Relaxed surfaces of ZnTeInGa2As3 (Cmc21)

Miller indices refer to the conventional cell with roughly a = 8.3 Å, b = 14.4 Å, c = 6.8 Å. A slab's termination, or an adsorbate's site, needn't be the most stable one. Unless it was free, the lattice is the bulk crystal's, which may come from another functional.

A (110) slab (12 As, 8 Ga, 4 In, 4 Te and 4 Zn atoms), relaxed in r2SCAN:
32
Lattice="6.8306 0 0 0 8.3137 0 0 0 26.4638" pbc="T T F"
As 4.297 0.104 6.997
Te 4.216 4.046 7.003
Ga 6.532 0.016 7.8
Zn 6.655 4.139 7.833
As 0.979 2.038 8.237
Ga 3.486 1.909 8.442
In 3.483 6.387 8.437
As 0.808 6.262 8.495
In 6.819 1.9 10.711
As 4.191 2.068 10.806
Ga 6.822 6.411 10.831
As 4.373 6.226 10.909
Ga 3.415 8.28 11.82
Zn 3.673 4.154 12.011
Te 0.948 4.214 12.084
As 0.973 8.24 12.105
As 4.388 4.216 14.359
Te 4.363 8.241 14.379
Zn 0.258 8.302 14.452
Ga 0 4.176 14.644
Ga 3.407 6.045 15.633
As 0.958 6.229 15.554
As 0.776 2.073 15.658
In 3.403 2.242 15.753
Ga 0.07 2.233 18.021
In 0.068 6.068 18.027
As 4.223 6.194 17.969
As 4.395 2.103 18.226
Zn 3.24 0.002 18.63
Ga 3.117 4.126 18.663
Te 0.801 0.096 19.461
As 0.882 4.037 19.467

A (100) slab (18 As, 12 Ga, 6 In, 6 Te and 6 Zn atoms), relaxed in r2SCAN:
48
Lattice="6.8306 0 0 0 14.391 0 0 0 27.0182" pbc="T T F"
As 0.953 1.152 7.041
As 4.368 13.239 7.041
Ga 3.213 0.807 7.806
Ga 6.628 13.585 7.806
Te 0.827 4.998 9.173
Te 4.242 9.393 9.173
In 0.075 2.266 9.28
In 3.49 12.125 9.28
As 4.239 2.339 9.403
As 0.823 12.052 9.403
Zn 3.269 4.5 9.862
Zn 6.684 9.891 9.862
Ga 3.427 1.032 11.345
As 4.367 6.086 11.306
As 0.952 8.305 11.306
Ga 0.012 13.359 11.345
As 0.98 1.198 11.511
Ga 0.004 6.035 11.495
Ga 3.419 8.356 11.495
As 4.395 13.193 11.511
Te 4.378 2.336 13.509
Zn 0.274 2.418 13.509
As 0.773 4.832 13.509
In 3.396 5.055 13.509
In 6.812 9.336 13.509
As 4.188 9.559 13.509
Zn 3.69 11.973 13.509
Te 0.963 12.055 13.509
As 0.98 1.198 15.507
Ga 0.004 6.035 15.523
Ga 3.419 8.356 15.523
As 4.395 13.193 15.507
Ga 3.427 1.032 15.674
As 4.367 6.086 15.712
As 0.952 8.305 15.712
Ga 0.012 13.359 15.674
Zn 3.269 4.5 17.157
Zn 6.684 9.891 17.157
As 4.239 2.339 17.615
As 0.823 12.052 17.615
In 0.075 2.266 17.738
In 3.49 12.125 17.738
Te 0.827 4.998 17.845
Te 4.242 9.393 17.845
Ga 3.213 0.807 19.212
Ga 6.628 13.585 19.212
As 0.953 1.152 19.977
As 4.368 13.239 19.977

A (010) slab (12 As, 8 Ga, 4 In, 4 Te and 4 Zn atoms), relaxed in r2SCAN:
32
Lattice="6.8306 0 0 0 8.3286 0 0 0 26.3177" pbc="T T F"
As 0.637 0 6.999
Te 0.825 4.164 6.981
In 3.113 0 7.667
Zn 3.264 4.164 7.829
Ga 0.08 1.967 8.393
As 4.404 2.13 8.419
As 4.404 6.199 8.419
Ga 0.08 6.361 8.393
Ga 3.41 1.928 10.675
As 0.962 2.183 10.679
As 0.962 6.145 10.679
Ga 3.41 6.401 10.675
In 6.815 0 11.711
Zn 0.253 4.164 11.92
Te 4.361 4.164 11.894
As 4.2 0 11.987
As 0.785 4.164 14.331
Te 0.946 0 14.423
Zn 3.668 0 14.398
In 3.4 4.164 14.607
As 4.378 1.981 15.639
Ga 6.825 2.236 15.642
Ga 6.825 6.092 15.642
As 4.378 6.348 15.639
As 0.989 2.034 17.899
Ga 3.496 2.197 17.925
Ga 3.496 6.132 17.925
As 0.989 6.294 17.899
Zn 6.679 0 18.489
In 6.529 4.164 18.651
Te 4.24 0 19.336
As 4.052 4.164 19.319

A (130) slab (18 As, 12 Ga, 6 In, 6 Te and 6 Zn atoms), relaxed in r2SCAN:
48
Lattice="6.8306 0 0 0 14.417 0 0 0 26.8153" pbc="T T F"
As 4.356 1.398 7.063
As 0.689 13.107 7.106
Ga 6.597 0.83 7.731
In 3.179 13.592 7.653
Te 4.245 4.812 8.987
As 0.992 2.456 9.069
Te 0.843 9.511 9.088
Ga 3.492 2.26 9.209
As 4.41 12.009 9.334
Ga 0.082 12.094 9.274
Zn 6.702 4.49 9.733
Zn 3.291 9.945 9.808
In 0.012 1.089 11.143
Ga 3.436 13.304 11.198
As 4.215 1.218 11.337
As 0.784 6.042 11.344
As 4.383 8.453 11.331
As 0.985 13.089 11.332
In 3.426 6.005 11.416
Ga 0.026 8.413 11.395
As 0.968 9.632 13.301
Zn 3.697 2.416 13.423
Ga 6.826 5.039 13.441
Ga 3.41 9.361 13.375
Te 4.379 11.935 13.354
Zn 0.282 11.983 13.393
Te 0.964 2.465 13.462
As 4.383 4.768 13.514
Ga 3.441 5.987 15.421
In 0.011 8.395 15.4
As 4.4 1.31 15.483
As 0.968 5.947 15.484
As 4.199 8.358 15.472
As 0.8 13.181 15.479
Ga 0.021 1.096 15.617
In 3.427 13.31 15.672
Zn 6.707 4.455 17.007
Zn 3.286 9.909 17.082
Ga 3.497 2.305 17.541
As 0.995 2.39 17.482
Ga 0.077 12.139 17.606
Te 4.258 4.888 17.727
As 4.408 11.943 17.747
Te 0.83 9.587 17.828
Ga 3.181 13.57 19.085
In 6.594 0.808 19.163
As 4.104 1.293 19.709
As 0.94 13.002 19.752

A (110) slab (18 As, 12 Ga, 6 In, 6 Te and 6 Zn atoms), relaxed in r2SCAN with the first 16 atoms held:
48
Lattice="6.8306 0 0 0 8.3137 0 0 0 33.6723" pbc="T T F"
As 4.338 4.237 14.378
Te 4.309 8.232 14.392
Zn 0.193 8.294 14.428
Ga 6.783 4.177 14.619
As 0.923 6.225 15.529
As 0.734 2.072 15.638
In 3.354 2.246 15.739
Ga 3.368 6.047 15.701
In 6.769 6.038 17.934
Ga 6.783 2.237 17.971
As 4.149 6.211 18.034
As 4.338 2.058 18.143
Ga 3.368 4.106 19.053
Zn 3.608 8.304 19.245
Te 0.894 0.051 19.28
As 0.923 4.047 19.294
As 4.258 0.109 7.002
Te 4.18 4.046 7.009
Ga 6.497 0.016 7.797
Zn 6.627 4.14 7.818
As 0.944 2.038 8.236
In 3.445 6.39 8.438
Ga 3.449 1.911 8.453
As 0.771 6.263 8.492
In 6.776 1.897 10.703
As 4.151 2.069 10.82
Ga 6.782 6.412 10.825
As 4.334 6.224 10.906
Ga 3.385 8.273 11.832
Zn 3.637 4.162 12.029
Te 0.909 4.211 12.074
As 0.938 8.239 12.096
As 4.353 0.044 21.576
Zn 0.222 4.121 21.643
Te 4.324 4.073 21.598
Ga 6.801 0.011 21.841
Ga 3.367 1.872 22.847
As 0.919 2.059 22.766
As 0.736 6.214 22.853
In 3.361 6.387 22.97
In 0.03 1.893 25.235
As 4.186 2.021 25.18
Ga 0.034 6.373 25.219
As 4.359 6.246 25.437
Zn 3.212 4.144 25.854
Ga 3.082 8.268 25.876
Te 0.764 4.238 26.663
As 0.843 8.174 26.671
